Relaxed surfaces of TcY7AlSi7O28 (P1)

Miller indices refer to the conventional cell with roughly a = 10.0 Å, b = 8.0 Å, c = 7.3 Å, alpha = 89.8°, beta = 108.9°, gamma = 90.2°. A slab's termination, or an adsorbate's site, needn't be the most stable one. Unless it was free, the lattice is the bulk crystal's, which may come from another functional.

A (001) slab (2 Al, 56 O, 14 Si, 2 Tc and 14 Y atoms, net moment 6 μB), relaxed in r2SCAN with the first 32 atoms held:
88
Lattice="8.0575 0 0 -0.0605 9.9604 0 0 0 28.9355" pbc="T T F"
O 5.672 1.084 12.107
O 6.097 5.852 12.177
O 1.767 0.321 12.299
O 2.027 5.37 12.378
Tc 7.989 9.286 12.718
Y 3.98 9.584 12.658
Y 4.099 4.381 12.777
Y 7.989 4.457 12.765
O 6.166 8.363 13.137
O 6.099 3.337 13.361
Si 6.058 1.731 13.52
Si 6.053 6.789 13.565
O 7.481 0.984 13.884
O 4.675 6.247 14.191
O 7.329 6.184 14.342
O 4.823 1.181 14.395
O 0.611 8.779 14.54
O 3.261 8.822 14.636
O 0.684 3.764 14.728
O 3.35 3.833 14.748
Si 1.937 8.193 15.288
Si 2.034 3.216 15.429
O 1.91 6.636 15.651
O 2.082 1.657 15.768
Y 0.053 0.603 16.091
Y 3.927 5.597 16.199
Y 4.056 0.402 16.262
Y 0.022 5.468 16.281
O 6.123 9.602 16.412
O 5.966 4.608 16.644
O 1.832 9.054 16.722
O 1.967 4.138 16.848
O 0.497 1.228 7.915
O 3.284 1.251 7.869
O 3.347 6.298 7.923
O 0.571 6.226 7.963
Si 1.903 0.656 8.411
Si 1.99 5.656 8.45
O 2.035 4.07 8.803
O 1.843 9.029 8.797
Y 0.066 2.917 9.264
Y 3.889 2.718 9.361
Y 0.065 7.76 9.416
Y 3.804 7.889 9.362
O 6.063 2.099 9.51
O 5.945 6.989 9.723
O 1.933 1.511 9.925
O 1.94 6.52 10
O 7.404 4.817 10.348
O 4.51 9.716 10.295
Al 6.052 0.641 10.47
O 4.657 4.67 10.463
Si 5.994 5.575 10.513
O 7.447 9.639 10.798
Si 1.822 1.757 11.537
O 0.495 2.655 11.618
Si 2.027 6.771 11.62
O 3.371 7.639 11.725
O 3.215 2.523 11.825
O 0.627 7.603 11.837
O 7.412 2.429 17.2
O 4.5 7.393 17.238
O 4.665 2.286 17.393
Si 6.005 3.196 17.393
Al 6.018 8.215 17.38
O 7.483 7.235 17.628
Si 1.799 9.327 18.389
O 0.558 0.293 18.502
Si 2.047 4.392 18.51
O 3.371 5.281 18.633
O 3.261 0.114 18.685
O 0.637 5.202 18.684
O 6.089 3.431 19.028
O 5.695 8.702 18.981
O 1.732 7.889 19.19
O 2.068 2.975 19.299
Tc 7.917 6.957 19.5
Y 4.047 7.28 19.518
Y 7.944 2.161 19.584
Y 4.217 2.106 19.672
O 6.199 5.952 20.01
O 6.171 0.875 20.396
Si 6.118 4.357 20.486
Si 6.019 9.2 20.495
O 7.485 8.4 20.69
O 7.483 3.748 21.043
O 4.701 3.816 21
O 4.762 8.532 21.227

A (1-10) slab (2 Al, 56 O, 14 Si, 2 Tc and 14 Y atoms, net moment 6 μB), relaxed in r2SCAN with the first 40 atoms held:
88
Lattice="7.293 0 0 3.2057 12.3647 0 0 0 28.5996" pbc="T T F"
O 3.906 1.521 11.838
Si 7.462 3.768 11.898
Tc 5.857 0.92 12.03
Y 7.492 6.963 12.053
Si 7.118 10.67 12.2
O 0.457 0.399 12.459
O 3.792 4.642 12.493
O 7.122 9.149 12.742
O 5.642 11.239 12.745
O 6.457 4.755 12.806
O 5.235 6.955 12.79
O 8.354 11.519 12.864
O 1.11 3.186 13.069
Si 4.985 5.424 13.236
Y 3.183 2.74 13.655
Y 4.795 9.005 13.693
Si 4.571 12.142 13.664
O 5.579 1.898 13.782
O 8.401 6.276 14.086
O 2.782 8.404 14.207
O 3.758 10.991 14.429
O 2.218 0.828 14.516
O 5.013 5.114 14.817
Y 8.938 10.459 14.942
Y 7.484 4.389 14.97
Si 9.076 7.42 15.001
Si 5.645 1.645 15.4
O 7.951 8.484 15.411
O 2.278 3.92 15.539
O 5.202 8.137 15.744
O 6.65 10.584 15.695
O 4.167 2.299 15.825
O 5.456 0.128 15.871
O 6.834 2.467 16.091
Al 6.583 8.97 16.336
O 2.383 6.947 16.462
Y 3.091 0.134 16.566
Si 3.129 3.267 16.748
Y 4.597 6.273 16.693
O 6.96 5.608 16.754
O 6.03 8.218 7.942
O 8.499 11.344 8.018
O 6.642 1.501 8.133
Si 5.686 0.341 8.727
O 5.584 5.486 8.899
Y 7.629 9.561 8.891
O 4.4 1.286 9.034
Y 5.653 3.233 8.988
Si 5.715 7.116 9.063
O 9.655 9.295 9.599
O 3.558 3.483 9.799
O 4.19 7.348 9.802
O 1.757 0.964 10.032
O 6.879 7.525 10.14
Al 3.217 1.782 10.183
O 9.447 12.34 10.326
Y 3.094 5.392 10.493
Si 3.193 8.414 10.628
O 6.824 10.736 10.606
Y 4.3 11.52 10.599
O 8.233 4.836 10.974
O 6.495 2.711 11.128
O 2.28 7.313 11.408
O 4.039 9.39 11.597
O 4.14 12.169 17.192
O 9.802 9.879 17.328
O 2.263 2.229 17.633
O 4.002 4.248 17.672
Tc 9.163 8.003 18.027
O 7.307 8.768 18.01
Y 7.445 1.723 18.083
Si 3.426 11.011 18.1
Si 7.217 5.494 18.334
O 7.095 11.945 18.48
O 3.671 7.446 18.684
O 5.743 6.095 18.821
O 7.079 3.941 18.88
O 8.457 6.365 18.866
O 9.749 12.074 18.965
O 4.505 10.37 19.067
Si 5.006 0.046 19.565
O 5.223 1.699 19.585
Y 4.932 3.919 19.629
Y 6.42 9.981 19.785
Si 4.714 6.949 19.897
O 5.534 8.119 20.57
O 4.203 5.638 20.693
O 7.828 11.452 20.79

A (011) slab (2 Al, 56 O, 14 Si, 2 Tc and 14 Y atoms, net moment 6 μB), relaxed in r2SCAN with the first 31 atoms held:
88
Lattice="9.9606 0 0 -2.3408 10.5727 0 0 0 26.1411" pbc="T T F"
Si 1.744 0.889 11.104
Si 6.801 0.898 11.154
O 0.316 8.303 11.263
O 5.257 8.342 11.561
Y 5.622 4.233 11.762
Tc 6.946 9.439 11.783
Y 2.116 9.492 11.8
Y 0.426 4.2 11.873
Si -0.608 7.249 12.038
O 0.987 0.05 12.304
Si 4.421 7.138 12.294
O 6.189 0.44 12.573
O 7.93 7.815 12.626
O 7.415 4.431 12.901
O 3.017 7.646 12.875
O 2.307 4.427 13.147
O 0.147 6.353 13.148
O 5.28 6.175 13.24
O -0.347 2.688 13.371
O 4.621 2.981 13.424
O 6.435 10.114 13.606
O 1.419 10.203 13.776
Si 3.212 3.441 14.049
Al 8.199 3.389 14.051
Y 0.602 1.012 14.386
Y 7.219 6.328 14.377
Y 5.468 1.138 14.53
Y 2.016 6.339 14.525
O 2.451 2.222 14.779
O 8.669 4.725 15.028
Si 5.841 9.598 15.035
O 4.833 0.254 7.978
O 9.393 0.307 7.961
O -0.664 8.624 8.034
O 4.561 8.923 8.267
O -1.11 5.74 8.392
O 3.823 5.983 8.555
Al -1.83 9.69 8.623
Si 3.215 9.606 8.74
Y 0.439 7.255 9.068
Y 9.516 1.795 9.336
Y 5.441 7.283 9.275
Y 4.428 1.731 9.462
O 2.242 8.564 9.518
O 1.333 0.36 9.644
Si 8.24 5.188 9.736
Si 3.248 5.24 9.84
O 6.659 5.412 10.036
O 7.273 8.784 9.995
O 3.904 3.759 10.077
O 8.798 3.721 10.167
O 1.686 5.337 10.186
O 3.557 10.504 10.193
O 6.269 2.346 10.683
O -0.896 6.112 10.897
O 8.39 0.601 10.984
O 1.176 2.386 11.006
O 4.159 6.103 11.033
O 3.365 0.818 11.18
O 7.262 2.398 15.155
Si 0.899 9.647 15.174
O 3.475 4.488 15.329
O 4.277 9.795 15.325
O -0.675 9.772 15.447
O 6.447 8.174 15.516
O 1.478 8.194 15.621
O 9.036 0.06 15.99
O 4.119 0.026 16.192
O 6.001 4.946 16.183
O 3.899 6.776 16.292
O 0.929 5.144 16.376
Si -0.683 5.25 16.453
Si 4.423 5.242 16.528
O -1.253 6.78 16.5
O 0.407 1.997 16.707
O 5.353 2.055 16.798
Tc 7.028 3.18 16.926
Y -1.904 8.788 16.941
Y 3.212 8.751 16.916
Y 2.238 3.228 17.024
Si 9.308 0.994 17.399
O 8.496 4.304 17.537
Si 4.463 0.923 17.622
O 7.914 1.696 17.814
O 3.822 4.563 17.829
O 3.118 1.572 18.121
O 7.523 10.37 18.316
O 2.92 10.32 18.371

A (-221) slab (4 Al, 112 O, 28 Si, 4 Tc and 28 Y atoms, net moment 12 μB), relaxed in r2SCAN with the first 80 atoms held:
176
Lattice="12.7735 0 0 4.0684 14.1491 0 0 0 28.3909" pbc="T T F"
O 7.329 1.715 11.765
O 9.49 8.533 11.847
O 8.551 5.159 11.892
O 10.489 12.463 11.897
O 13.252 1.728 12.051
O 2.628 8.916 12.121
O 6.758 9.264 12.144
Si 13.432 3.381 12.241
Si 12.646 0.191 12.331
O 5.968 6.15 12.289
O 4.727 2.322 12.387
Si 14.725 7.391 12.412
Si 15.663 10.537 12.429
Y 6.304 11.615 12.439
Y 12.545 11.707 12.514
O 8.009 13.39 12.477
Tc 10.413 4.56 12.619
Y 4.993 8.145 12.573
Y 4.153 4.609 12.669
Y 11.446 8.016 12.651
O 8.465 10.997 12.662
Y 2.853 1.084 12.793
Y 9.322 1.11 12.764
O 5.26 13.56 12.806
Si 6.272 2.257 12.85
O 2.13 3.493 12.896
Si 7.253 5.373 12.863
O 3.256 6.584 12.881
Al 8.337 9.293 12.87
O 4.405 10.511 12.939
Si 9.211 12.397 12.881
O 6.55 3.88 13.153
O 11.415 0.328 13.343
O 12.3 3.979 13.265
O 13.539 7.492 13.476
O 14.569 11.089 13.461
O 11.497 10.201 13.769
O 10.442 6.143 13.857
O 9.536 3.337 13.975
O 12.476 13.387 13.954
O 6.565 1.667 14.321
O 7.58 5.818 14.377
O 9.519 12.394 14.5
O 8.49 9.167 14.622
O 5.498 8.077 14.825
O 3.592 0.746 14.906
O 4.59 4.676 14.957
O 6.721 11.521 14.952
O 11.421 8.09 15.111
O 9.502 1.129 15.181
O 0.859 1.477 15.204
Si 11.602 9.743 15.3
O 4.137 12.512 15.349
Si 10.816 6.553 15.391
O 2.897 8.684 15.447
Si 9.764 2.75 15.489
Y 13.179 3.827 15.498
O 2.11 5.603 15.537
Si 12.894 13.753 15.472
Y 11.868 0.358 15.632
Y 6.647 3.92 15.574
Y 5.547 0.228 15.711
O 2.566 3.21 15.722
Tc 8.582 10.922 15.679
Y 15.096 10.971 15.728
Y 7.492 7.473 15.823
Al 2.439 1.506 15.929
Si 3.313 4.61 15.941
O 12.134 5.773 15.865
Y 13.796 7.446 15.853
Si 4.442 8.619 15.91
Si 5.423 11.735 15.923
O 14.199 12.946 15.941
O 11.28 2.724 15.999
O 13.073 9.856 15.956
O 4.72 10.242 16.213
O 10.469 10.341 16.325
O 9.585 6.69 16.403
O 8.67 3.302 16.521
O 11.708 13.854 16.536
O 2.31 1.117 8.208
O 3.277 4.746 8.156
O 4.115 8.159 8.192
O 5.008 12.074 8.206
O 6.303 9.713 8.746
O 13.349 9.474 8.907
O 11.426 2.045 9.035
O 12.399 6.182 8.978
O 14.587 12.886 8.982
O 4.458 2.513 9.131
Si 5.455 8.293 9.092
Si 6.237 11.31 9.095
O 4.884 0.141 9.242
Si 3.54 1.12 9.239
Si 4.348 4.183 9.211
O 6.812 7.345 9.247
O 11.869 13.985 9.185
O 8.403 2.981 9.307
O 5.978 4.391 9.283
O 10.184 4.691 9.306
O 9.725 7.079 9.4
O 10.543 10.134 9.357
O 7.817 11.593 9.362
Y 1.599 5.335 9.463
Y 0.606 1.605 9.564
Y 6.68 1.826 9.568
Y 7.955 5.285 9.551
Y 2.545 8.834 9.649
Tc 3.649 12.324 9.639
Al 10.149 2.97 9.684
Si 10.993 6.043 9.697
Y 9.978 12.428 9.675
Y 8.64 8.864 9.814
Si 12.155 10.05 9.784
Si 13.182 13.169 9.767
O 12.377 11.711 10.021
O 4.672 8.532 10.5
O 5.376 11.632 10.477
O 2.716 1.116 10.637
O 3.622 4.651 10.597
O 13.425 3.768 10.658
O 14.425 7.064 10.831
O 16.418 13.905 10.762
O 15.427 11.092 10.881
O 12.306 9.555 11.327
O 13.427 13.614 11.318
O 11.205 5.976 11.371
O 10.258 2.917 11.512
O 5.655 2.365 16.837
O 6.755 5.561 17.012
O 7.789 9.638 16.988
O 8.677 12.485 16.952
O 4.684 8.123 17.457
O 5.595 12.145 17.511
O 3.565 4.712 17.584
O 2.317 1.331 17.738
O 13.545 3.813 17.672
O 12.211 0.297 17.767
O 14.614 7.46 17.762
O 15.278 10.583 17.776
O 5.547 0.283 18.255
O 7.772 7.461 18.313
Si 5.652 1.952 18.403
Tc 2.563 3.151 18.52
Si 8.932 12.9 18.534
Si 7.038 5.951 18.574
Y 10.189 6.753 18.623
Si 7.918 9.128 18.565
Y 11.48 10.14 18.577
Y 4.686 10.272 18.599
Y 9.128 3.076 18.716
O 11.972 7.923 18.674
Y 12.035 13.732 18.741
Y 3.642 6.61 18.855
O 7.182 2.037 19.019
Si 12.596 3.787 19.017
O 9.493 9.114 19.021
O 13.266 11.97 18.978
O 10.322 12.148 19.027
Y 5.534 13.834 18.959
O 9.828 0.797 19.066
Si 11.497 0.864 19.11
O 11.48 2.559 19.068
O 11.568 5.022 19.148
O 8.405 5.122 19.068
O 4.358 2.58 19.16
Al 13.737 7.867 19.219
Si 14.547 10.906 19.2
O 6.684 9.709 19.371
O 7.611 13.08 19.387
O 5.748 6.028 19.469
O 13.575 9.626 19.58
O 1.177 3.286 19.903
O 15.921 11.086 20.041
O 12.509 0.326 20.22
O 2.103 7.03 20.232
